Relaxed point defects in Ag2HgGeTe2S2 (C2)

Each is one defect in a periodic cell, named by the atoms that it adds and removes. Nearby atoms may have rearranged, and its site needn't be the most stable one. Unless it was free, the lattice is the bulk crystal's, which may come from another functional.

One Ag vacancy (Ag15Ge8Hg8S16Te16), relaxed in r2SCAN+rVV10:
63
Lattice="0 -11.8572 0 10.7757 0 5.4529 -15.7961 17.7858 5.2529" pbc="T T T"
Hg 0.099 -9.252 0.053
Hg 0.029 -3.164 0.141
Te -2.189 -4.753 0.758
Te -2.211 1.196 0.784
Ag 2.473 -5.847 1.672
Ag -4.123 -2.952 1.71
Ag -4.159 2.97 1.762
S 0.608 -1.367 1.904
S 0.527 -7.441 1.987
Ge -1.223 -0.354 2.644
Ge -1.256 -6.269 2.674
S 3.611 1.407 3.169
S -9.716 1.547 3.338
S 3.61 -4.451 3.425
S -3.007 -1.491 3.395
S -3.031 4.447 3.429
S -9.675 7.434 3.363
Ag -4.946 0.142 3.533
Ag 1.657 -2.829 3.61
Ag 1.755 2.996 3.675
Ag -4.98 6.05 3.684
Te -0.28 -4.684 4.518
Te -0.287 1.214 4.525
Te -6.971 4.204 4.498
Te -6.904 10.148 4.466
Te 6.342 -7.711 4.643
Te 6.324 -1.779 4.634
Te -13.554 6.895 4.657
Hg 4.048 -0.208 5.138
Hg -9.152 11.615 5.232
Hg -9.258 5.594 5.3
Hg 4.128 -6.183 5.358
Hg -2.479 2.677 5.411
Hg -2.49 8.636 5.386
Te -4.724 1.178 6.144
Te -11.331 10.13 6.087
Te 1.926 -1.733 6.184
Te 1.902 4.2 6.178
Te -4.721 7.195 6.212
Te -11.529 16.204 6.284
Ag -6.656 3.043 7.019
Ag -6.713 9.078 7.033
Ag -0.027 0.095 7.071
Ag -0.041 6.063 7.074
S -8.617 7.427 7.245
S -8.644 13.346 7.234
S 4.582 1.469 7.285
S -1.977 4.442 7.333
S 4.641 -4.469 7.367
S -1.969 10.356 7.375
Ge -10.416 14.518 7.949
Ge -10.4 8.567 7.976
Ge 2.864 2.663 8.058
Ge -3.746 5.622 8.063
Ge 2.877 8.578 8.072
Ge -3.753 11.532 8.062
S -5.521 4.432 8.737
S -5.487 10.335 8.81
Ag -7.535 5.952 8.945
Ag -7.523 11.859 8.908
Ag -1.058 8.798 9.109
Ag -0.807 3.234 9.222
Te -2.8 13.144 9.887
